Relaxed crystal structures

HfTa5C3 (P31m), relaxed in r2SCAN:
{"group": "P31m", "cell": {"a": 5.427, "c": 4.996}, "sites": [["Hf", "1a", 0, 0, 0.26], ["Ta", "2b", "1/3", "2/3", 0.2508], ["Ta", "3c", 0.665, 0, 0.7484], ["C", "3c", 0.3375, 0, -0.0026]]}

HfTa2C2 (R-3m), relaxed in r2SCAN:
{"group": "R-3m", "cell": {"a": 3.175, "c": 22.795}, "sites": [["Hf", "3a", 0, 0, 0], ["Ta", "6c", 0, 0, 0.2199], ["C", "6c", 0, 0, 0.395]]}

Hf4Ta5C6 (Cm), relaxed in r2SCAN:
{"group": "Cm", "cell": {"a": 5.535, "b": 9.586, "c": 7.853, "beta": 103.58}, "sites": [["Hf", "2a", 0, 0, 0], ["Hf", "4b", 0.0015, 0.3338, 0.0004], ["Hf", "2a", 0.7826, 0, 0.3451], ["Ta", "4b", 0.7801, 0.3334, 0.338], ["Ta", "2a", 0.2257, 0, 0.6634], ["Ta", "4b", 0.2203, 0.3312, 0.6634], ["C", "2a", 0.3898, 0, 0.1837], ["C", "4b", 0.3983, 0.3306, 0.1837], ["C", "2a", 0.607, 0, 0.8162], ["C", "4b", 0.6062, 0.3336, 0.8168]]}

Hf4Ta5C6 (Cm), relaxed in PBEsol:
{"group": "Cm", "cell": {"a": 5.504, "b": 9.534, "c": 7.805, "beta": 103.57}, "sites": [["Hf", "2a", 0, 0, 0], ["Hf", "4b", 0.0016, 0.3338, 0.0004], ["Hf", "2a", 0.7824, 0, 0.3448], ["Ta", "4b", 0.7797, 0.3334, 0.3371], ["Ta", "2a", 0.2263, 0, 0.6641], ["Ta", "4b", 0.2207, 0.3311, 0.6641], ["C", "2a", 0.3903, 0, 0.1838], ["C", "4b", 0.3981, 0.3307, 0.1838], ["C", "2a", 0.6072, 0, 0.8161], ["C", "4b", 0.6062, 0.3337, 0.8166]]}

Ta5VC3 (P31m), relaxed in r2SCAN:
{"group": "P31m", "cell": {"a": 5.33, "c": 4.889}, "sites": [["V", "1a", 0, 0, 0.24], ["Ta", "2b", "1/3", "2/3", 0.2583], ["Ta", "3c", 0.6695, 0, 0.7473], ["C", "3c", 0.3305, 0, 0.0069]]}

TiTa14V3C9 (P3), relaxed in r2SCAN:
{"group": "P3", "cell": {"a": 9.219, "c": 4.884}, "sites": [["Ti", "1a", 0, 0, 0.2531], ["Ta", "1b", "1/3", "2/3", 0.2579], ["Ta", "1c", "2/3", "1/3", 0.2578], ["V", "3d", 0.3321, 0.0001, 0.2399], ["Ta", "3d", 0.6684, 0.0003, 0.2581], ["Ta", "3d", 0.1125, 0.8909, 0.7473], ["Ta", "3d", 0.4464, 0.5563, 0.7472], ["Ta", "3d", 0.7798, 0.2233, 0.746], ["C", "3d", 0.2229, 0.7801, 0.0065], ["C", "3d", 0.5562, 0.4464, 0.0074], ["C", "3d", 0.8903, 0.1129, 0.0082]]}

TiTa10Nb3C7 (P3), relaxed in r2SCAN:
{"group": "P3", "cell": {"a": 8.228, "c": 4.948}, "sites": [["Ti", "1a", 0, 0, 0.2494], ["Ta", "3d", 0.2851, 0.8581, 0.2526], ["Ta", "3d", 0.7157, 0.1422, 0.2514], ["Ta", "1b", "1/3", "2/3", 0.7464], ["Ta", "3d", 0.1887, 0.2365, 0.7466], ["Nb", "3d", 0.4766, 0.0953, 0.7456], ["C", "1c", "2/3", "1/3", 0.0033], ["C", "3d", 0.8107, 0.7633, 0.0019], ["C", "3d", 0.5246, 0.9038, 0.0003]]}

TiTa10Nb3C7 (P3m1), relaxed in r2SCAN:
{"group": "P3m1", "cell": {"a": 3.107, "c": 34.554}, "sites": [["Ti", "1b", "1/3", "2/3", 0.0016], ["C", "1a", 0, 0, 0.0385], ["Ta", "1c", "2/3", "1/3", 0.073], ["Ta", "1b", "1/3", "2/3", 0.1435], ["C", "1a", 0, 0, 0.1799], ["Ta", "1c", "2/3", "1/3", 0.2162], ["Ta", "1b", "1/3", "2/3", 0.2867], ["C", "1a", 0, 0, 0.323], ["Ta", "1c", "2/3", "1/3", 0.3593], ["Ta", "1b", "1/3", "2/3", 0.4299], ["C", "1a", 0, 0, 0.4661], ["Ta", "1c", "2/3", "1/3", 0.5024], ["Ta", "1b", "1/3", "2/3", 0.573], ["C", "1a", 0, 0, 0.6093], ["Ta", "1c", "2/3", "1/3", 0.6456], ["Nb", "1b", "1/3", "2/3", 0.7167], ["C", "1a", 0, 0, 0.7531], ["Nb", "1c", "2/3", "1/3", 0.7894], ["Nb", "1b", "1/3", "2/3", 0.8602], ["Ta", "1a", 0, 0, 0.93], ["C", "1c", "2/3", "1/3", 0.9645]]}
